Relaxed structures: Cm ScAl3N4(010) [wurtzite (11-20)] on R-3c Cr2O3(01-12)

1 cell of ScAl3N4(010) on 2 of Cr2O3(01-12), with [001] along [01-1-1]; the film is strained by −2.2% and −4.1% in the plane and +3.0% along its normal. The learned potential PET-MAD placed the film on the substrate, for up to three pairs of terminations. DFT then relaxed up to 6 Å on each side of the interface, with the rest of the substrate held and the rest of the film rigid, and the same atoms of each slab alone.

The interface (36 Al, 40 Cr, 48 N, 60 O and 12 Sc atoms), relaxed in r2SCAN+rVV10:
196
Lattice="0 5.364 0 -9.886 0 0 0 0 50.4" pbc="T T F"
O -8.155 1.158 6.914
O -3.212 1.158 6.914
O -9.141 3.84 6.913
O -4.198 3.84 6.913
Cr -9.729 0.255 7.332
Cr -4.786 0.255 7.332
Cr -7.568 2.937 7.333
Cr -2.624 2.937 7.333
O -5.902 1.758 7.89
O -0.959 1.758 7.89
O -6.452 4.441 7.889
O -1.509 4.441 7.889
Cr -7.38 0.574 8.704
Cr -2.437 0.574 8.704
Cr -4.975 3.255 8.703
Cr -0.032 3.255 8.703
O -8.184 2.498 9.145
O -3.241 2.498 9.145
O -9.113 5.18 9.145
O -4.17 5.18 9.145
O -6.651 0.728 10.484
O -1.708 0.728 10.484
O -5.705 3.41 10.483
O -0.762 3.41 10.483
Cr -7.416 2.636 10.878
Cr -2.473 2.636 10.878
Cr -9.884 5.317 10.877
Cr -4.941 5.317 10.877
O -8.935 1.416 11.636
O -3.992 1.416 11.636
O -8.366 4.098 11.636
O -3.422 4.098 11.636
Cr -7.415 0.296 12.34
Cr -2.472 0.296 12.34
Cr -4.943 2.978 12.34
Cr 0 2.978 12.34
O -6.654 2.116 12.751
O -1.711 2.116 12.751
O -5.703 4.798 12.751
O -0.76 4.798 12.751
O -8.175 0.311 14.146
O -3.232 0.311 14.146
O -9.126 2.993 14.146
O -4.183 2.993 14.146
Cr -7.415 2.131 14.557
Cr -2.472 2.131 14.557
Cr -4.943 4.813 14.557
Cr 0 4.813 14.557
O -5.894 1.011 15.261
O -0.951 1.011 15.261
O -6.463 3.693 15.261
O -1.52 3.693 15.261
Cr -4.943 2.573 15.964
Cr 0 2.573 15.964
Cr -7.415 5.255 15.964
Cr -2.472 5.255 15.964
O -8.175 1.712 16.376
O -3.232 1.712 16.376
O -9.126 4.394 16.376
O -4.183 4.394 16.376
O -5.703 2.588 17.77
O -0.76 2.588 17.77
O -6.654 5.27 17.77
O -1.711 5.27 17.77
Cr -7.415 1.727 18.182
Cr -2.472 1.727 18.182
Cr -4.943 4.409 18.182
Cr 0 4.409 18.182
O -8.937 0.614 18.888
O -3.99 0.607 18.882
O -8.362 3.297 18.883
O -3.422 3.293 18.883
Cr -9.872 2.183 19.592
Cr -4.943 2.169 19.573
Cr -7.425 4.864 19.594
Cr -2.471 4.858 19.584
O -6.646 1.309 20.004
O -1.7 1.315 19.984
O -5.725 3.989 19.976
O -0.758 3.993 20
O -9.092 2.236 21.404
O -4.198 2.177 21.365
O -8.166 4.91 21.424
O -3.215 4.878 21.387
Cr -2.458 1.342 21.776
Cr -7.38 1.369 21.818
Cr -4.947 3.989 21.756
Cr -0.015 4.019 21.803
O -0.941 0.226 22.473
O -5.869 0.165 22.62
O -6.466 2.923 22.589
O -1.519 2.888 22.555
Cr -9.86 1.765 23.249
Cr -4.894 1.775 23.264
Cr -7.486 4.498 23.277
Cr -2.482 4.458 23.254
O -4.177 3.566 23.472
O -3.129 1.006 23.613
O -8.042 1.084 23.645
O -9.268 3.693 23.688
N -0.41 1.007 25.017
Sc -4.803 4.632 25.058
N -5.307 1.318 25.183
Al -9.476 4.677 25.225
Al -2.248 0.972 25.27
Al -7.131 1.102 25.309
N -2.689 4.564 25.329
N -7.535 4.653 25.349
Sc -9.699 1.946 26.74
N -2.692 1.946 26.843
Al -4.628 2.012 26.804
N -5.249 3.731 26.797
N -0.226 3.933 26.824
N -7.644 1.955 26.887
Al -7.1 3.746 26.903
Al -2.128 3.779 26.869
N -0.34 1.027 28.436
Al -7.066 1.127 28.499
Al -2.19 1.068 28.49
N -5.177 1.259 28.462
Sc -4.676 4.646 28.466
N -2.62 4.604 28.51
Al -9.555 4.678 28.475
N -7.626 4.662 28.51
Sc -9.627 1.944 30.108
N -7.568 1.941 30.14
Al -4.618 1.999 30.116
N -2.685 1.974 30.123
N -5.284 3.706 30.119
Al -7.134 3.775 30.143
Al -2.099 3.803 30.135
N -0.212 3.924 30.122
N -0.351 1.023 31.771
Al -7.038 1.128 31.771
Al -2.194 1.094 31.771
N -5.145 1.234 31.771
Sc -4.667 4.625 31.771
N -2.605 4.62 31.771
Al -9.568 4.684 31.771
N -7.636 4.67 31.771
Sc -9.61 1.943 33.419
N -7.548 1.938 33.419
Al -4.625 2.002 33.419
N -2.693 1.988 33.419
N -5.294 3.705 33.419
Al -7.137 3.776 33.42
Al -2.095 3.811 33.419
N -0.202 3.916 33.42
N -0.351 1.023 35.068
Al -7.038 1.128 35.067
Al -2.194 1.094 35.068
N -5.145 1.234 35.068
Sc -4.667 4.625 35.068
N -2.605 4.62 35.067
Al -9.568 4.684 35.068
N -7.636 4.67 35.068
Sc -9.61 1.943 36.716
N -7.548 1.938 36.716
Al -4.625 2.002 36.716
N -2.693 1.988 36.716
N -5.294 3.705 36.716
Al -7.137 3.776 36.716
Al -2.095 3.811 36.716
N -0.202 3.916 36.717
N -0.351 1.023 38.365
Al -7.038 1.128 38.364
Al -2.194 1.094 38.365
N -5.145 1.234 38.365
Sc -4.667 4.625 38.364
N -2.605 4.62 38.364
Al -9.568 4.684 38.365
N -7.636 4.67 38.364
Sc -9.63 1.927 40.048
N -7.572 1.93 39.978
Al -4.627 2.007 40.003
N -2.687 1.977 39.996
Al -7.125 3.757 39.972
Al -2.107 3.801 39.962
N -0.214 3.915 40.011
N -5.27 3.728 40.062
Al -7.121 1.101 41.643
Al -2.178 1.069 41.629
N -5.223 1.259 41.649
N -7.622 4.631 41.62
N -2.666 4.638 41.574
Al -9.55 4.635 41.688
N -0.328 1.003 41.759
Sc -4.731 4.659 41.78
Al -1.997 3.632 42.941
Al -4.537 2.161 43.101
Al -7.082 3.543 43.055
N -7.75 1.894 43.179
N -2.733 1.996 43.169
N -0.242 3.816 43.263
Sc -9.692 1.844 43.518
N -5.341 3.711 43.476

The strained slab of Cm ScAl3N4(010) [wurtzite (11-20)] alone (36 Al, 48 N and 12 Sc atoms), relaxed in r2SCAN+rVV10:
96
Lattice="0 5.364 0 -9.886 0 0 0 0 32" pbc="T T F"
N -0.414 1.03 6.747
Sc -4.756 4.519 6.715
N -5.195 1.126 6.996
N -2.828 4.587 7.087
N -7.692 4.686 7.08
Al -9.493 4.842 7.126
Al -2.153 0.869 7.186
Al -6.951 0.955 7.312
Sc -9.689 1.988 8.452
N -5.288 3.683 8.474
Al -4.609 1.964 8.555
N -2.685 1.955 8.63
Al -7.132 3.756 8.614
Al -2.182 3.788 8.612
N -0.287 3.948 8.596
N -7.63 1.962 8.681
N -0.331 1.05 10.168
N -5.173 1.253 10.238
Sc -4.704 4.629 10.162
Al -9.563 4.697 10.236
Al -7.062 1.138 10.298
Al -2.185 1.074 10.266
N -2.646 4.616 10.27
N -7.624 4.669 10.259
Sc -9.639 1.96 11.857
N -7.577 1.959 11.911
Al -4.611 2.007 11.874
N -2.678 1.987 11.886
N -5.275 3.721 11.857
Al -7.128 3.786 11.897
Al -2.11 3.818 11.888
N -0.22 3.941 11.876
N -0.352 1.035 13.526
Al -7.038 1.14 13.525
Al -2.195 1.105 13.526
N -5.145 1.245 13.526
Sc -4.667 4.637 13.526
N -2.605 4.631 13.525
Al -9.568 4.695 13.526
N -7.637 4.682 13.526
N -7.548 1.949 15.174
Sc -9.61 1.955 15.174
Al -4.625 2.013 15.174
N -2.694 2 15.174
N -5.295 3.717 15.174
Al -7.138 3.787 15.174
Al -2.095 3.822 15.174
N -0.202 3.927 15.174
N -0.352 1.035 16.823
Al -7.038 1.14 16.822
Al -2.195 1.105 16.823
N -5.145 1.245 16.823
Sc -4.667 4.637 16.823
N -2.605 4.631 16.822
Al -9.568 4.695 16.823
N -7.637 4.682 16.822
N -7.548 1.949 18.47
Sc -9.61 1.955 18.471
Al -4.625 2.013 18.471
N -2.694 2 18.471
N -5.295 3.717 18.471
Al -7.138 3.787 18.471
Al -2.095 3.822 18.471
N -0.202 3.927 18.471
N -0.352 1.035 20.119
Al -7.038 1.14 20.119
Al -2.195 1.105 20.119
N -5.145 1.245 20.119
Sc -4.667 4.637 20.119
N -2.605 4.631 20.119
Al -9.568 4.695 20.119
N -7.637 4.682 20.119
N -7.572 1.942 21.733
Al -7.126 3.769 21.727
Al -2.107 3.812 21.717
Sc -9.631 1.939 21.803
Al -4.627 2.018 21.758
N -2.688 1.988 21.751
N -5.27 3.739 21.817
N -0.215 3.926 21.766
N -2.667 4.649 23.328
Al -7.121 1.113 23.398
Al -2.179 1.08 23.384
N -5.223 1.271 23.404
Al -9.551 4.647 23.442
N -7.622 4.643 23.375
N -0.328 1.015 23.513
Sc -4.731 4.67 23.535
Al -1.998 3.643 24.695
Al -7.082 3.554 24.81
N -7.75 1.906 24.933
N -2.734 2.007 24.924
Al -4.538 2.172 24.855
N -0.242 3.827 25.017
N -5.342 3.722 25.23
Sc -9.693 1.855 25.273
